Relaxed crystal structures

Rb6Te2O9 (C2/c), relaxed in r2SCAN:
{"group": "C2/c", "cell": {"a": 12.056, "b": 12.69, "c": 11.038, "beta": 123.1}, "sites": [["Rb", "8f", 0.1276, 0.1502, 0.4754], ["Rb", "8f", 0.132, 0.3976, 0.0292], ["Rb", "8f", 0.2201, 0.3614, 0.7621], ["Te", "4e", 0, 0.3758, 0.25], ["Te", "4e", 0, 0.8966, 0.25], ["O", "4e", 0, 0.5247, 0.25], ["O", "8f", 0.0997, 0.3785, 0.4583], ["O", "8f", 0.1024, 0.0191, 0.7154], ["O", "8f", 0.106, 0.1858, 0.9077], ["O", "8f", 0.132, 0.2925, 0.2561]]}

TeO2 (P212121), relaxed in r2SCAN:
{"group": "P2_12_12_1", "cell": {"a": 4.887, "b": 8.78, "c": 4.436}, "sites": [["Te", "4a", 0.9677, 0.1025, 0.1185], ["O", "4a", 0.7539, 0.2756, 0.1702], ["O", "4a", 0.8572, 0.0396, 0.7255]]}

TeO2 (Pbca), relaxed in r2SCAN:
{"group": "Pbca", "cell": {"a": 12.368, "b": 5.502, "c": 5.616}, "sites": [["Te", "8c", 0.1156, 0.0263, 0.3799], ["O", "8c", 0.0284, 0.636, 0.1693], ["O", "8c", 0.1639, 0.2188, 0.0856]]}

TeO2 (P41212), relaxed in r2SCAN:
{"group": "P4_12_12", "cell": {"a": 4.867, "c": 17.746}, "sites": [["Te", "8b", 0.9902, 0.0885, 0.0861], ["O", "8b", 0.2057, 0.8423, 0.0071], ["O", "8b", 0.6506, 0.2345, 0.1384]]}

TeO2 (Ia-3), relaxed in r2SCAN:
{"group": "Ia-3", "cell": {"a": 11.54}, "sites": [["Te", "8a", 0, 0, 0], ["Te", "24d", 0.1981, 0, 0.25], ["O", "16c", 0.1605, 0.1605, 0.1605], ["O", "48e", 0.0704, 0.1435, 0.5962]]}

TeO2 (Pna21), relaxed in r2SCAN:
{"group": "Pna2_1", "cell": {"a": 9.983, "b": 7.58, "c": 5.307}, "sites": [["Te", "4a", 0.7562, 0.0866, 0.026], ["Te", "4a", 0.022, 0.2139, 0.469], ["O", "4a", 0.8767, 0.2414, 0.1849], ["O", "4a", 0.1229, 0.396, 0.3133], ["O", "4a", 0.9183, -0.0138, 0.7862], ["O", "4a", 0.1932, 0.1317, 0.6762]]}

TeO2 (P21/c), relaxed in r2SCAN:
{"group": "P2_1/n", "cell": {"a": 5.314, "b": 15.644, "c": 7.372, "beta": 88.84}, "sites": [["Te", "4e", 0.0352, 0.9297, 0.1544], ["Te", "4e", 0.4772, 0.1007, 0.2968], ["Te", "4e", 0.5207, 0.2413, 0.9872], ["O", "4e", 0.8175, 0.0392, 0.0726], ["O", "4e", 0.2367, -0.0036, 0.3087], ["O", "4e", 0.2795, 0.1616, 0.4697], ["O", "4e", 0.6729, 0.2141, 0.2105], ["O", "4e", 0.3095, 0.1329, 0.0811], ["O", "4e", 0.7107, 0.1703, 0.8281]]}

TeO2 (P21/c), relaxed in r2SCAN:
{"group": "P2_1/c", "cell": {"a": 6.396, "b": 5.484, "c": 5.61, "beta": 101.78}, "sites": [["Te", "4e", 0.229, 0.0261, 0.6739], ["O", "4e", 0.0544, 0.6391, 0.8443], ["O", "4e", 0.3267, 0.2232, 0.9861]]}
